Relaxed surfaces of CsHfCuSe3 (Cmcm)

Miller indices refer to the conventional cell with roughly a = 3.9 Å, b = 15.9 Å, c = 10.2 Å. A slab's termination, or an adsorbate's site, needn't be the most stable one. Unless it was free, the lattice is the bulk crystal's, which may come from another functional.

A (010) slab with CO added as an adsorbate (CCs8Cu8Hf8OSe24), relaxed in r2SCAN+rVV10 with the first 24 atoms held:
50
Lattice="7.7506 0 0 0 10.1592 0 0 0 32.4009" pbc="T T F"
Cs 0 2.54 7.301
Cs 3.875 2.54 7.301
Se 1.938 0.471 9.191
Se 5.813 0.471 9.191
Se 1.938 4.608 9.191
Se 5.813 4.608 9.191
Se 0 7.619 10.022
Se 3.875 7.619 10.022
Cu 1.938 2.54 10.435
Cu 5.813 2.54 10.435
Hf 0 5.127 11.005
Hf 3.875 5.127 11.005
Hf 0 10.111 11.005
Hf 3.875 10.111 11.005
Cu 1.938 7.619 11.501
Cu 5.813 7.619 11.501
Se 0 2.54 11.889
Se 3.875 2.54 11.889
Se 1.938 5.591 12.799
Se 5.813 5.591 12.799
Se 1.938 9.648 12.799
Se 5.813 9.648 12.799
Cs 1.938 2.54 14.845
Cs 5.813 2.54 14.845
Cs 0 7.614 15.059
Cs 3.875 7.608 15.055
Se 0 0.509 17.099
Se 3.876 0.506 17.091
Se 0 4.558 17.117
Se 3.876 4.552 17.119
Se 1.942 7.613 18.013
Se 5.809 7.615 18.013
Cu 0 2.526 18.412
Cu 3.875 2.518 18.412
Hf 1.946 0.064 18.891
Hf 5.806 0.064 18.894
Hf 1.938 5.045 18.909
Hf 5.813 5.044 18.909
Cu 0 7.571 19.457
Cu 3.876 7.605 19.473
Se 1.937 2.531 19.892
Se 5.813 2.534 19.892
Se 0 5.533 20.73
Se 3.875 5.548 20.727
Se 0 9.655 20.678
Se 3.876 9.679 20.709
Cs 1.925 7.635 22.627
Cs 5.827 7.636 22.628
C 0.028 0.37 23.717
O 0.028 1.499 23.721

A (010) slab with CO added as an adsorbate (CCs8Cu8Hf8OSe24), relaxed in r2SCAN+rVV10 with the first 24 atoms held:
50
Lattice="7.7506 0 0 0 10.1592 0 0 0 32.4009" pbc="T T F"
Cs 0 2.54 7.301
Cs 3.875 2.54 7.301
Se 1.938 0.471 9.191
Se 5.813 0.471 9.191
Se 1.938 4.608 9.191
Se 5.813 4.608 9.191
Se 0 7.619 10.022
Se 3.875 7.619 10.022
Cu 1.938 2.54 10.435
Cu 5.813 2.54 10.435
Hf 0 5.127 11.005
Hf 3.875 5.127 11.005
Hf 0 10.111 11.005
Hf 3.875 10.111 11.005
Cu 1.938 7.619 11.501
Cu 5.813 7.619 11.501
Se 0 2.54 11.889
Se 3.875 2.54 11.889
Se 1.938 5.591 12.799
Se 5.813 5.591 12.799
Se 1.938 9.648 12.799
Se 5.813 9.648 12.799
Cs 1.938 2.54 14.845
Cs 5.813 2.54 14.845
Cs 3.876 7.626 15.055
Cs 7.749 7.626 15.055
Se 0.001 0.522 17.116
Se 3.875 0.522 17.116
Se 0.002 4.571 17.098
Se 3.874 4.571 17.098
Se 1.938 7.625 18.006
Se 5.813 7.625 18.013
Cu 3.883 2.553 18.41
Cu 7.743 2.553 18.41
Hf 1.938 0.03 18.908
Hf 5.813 0.035 18.905
Hf 1.938 5.029 18.899
Hf 5.813 5.017 18.891
Cu 0.005 7.64 19.464
Cu 3.87 7.64 19.464
Se 1.938 2.546 19.884
Se 5.813 2.544 19.893
Se 3.879 5.564 20.699
Se 7.747 5.564 20.699
Se 0.003 9.694 20.725
Se 3.873 9.694 20.725
Cs 1.938 7.584 22.623
Cs 5.813 7.619 22.607
C 1.936 2.92 23.25
O 1.938 4.04 23.41
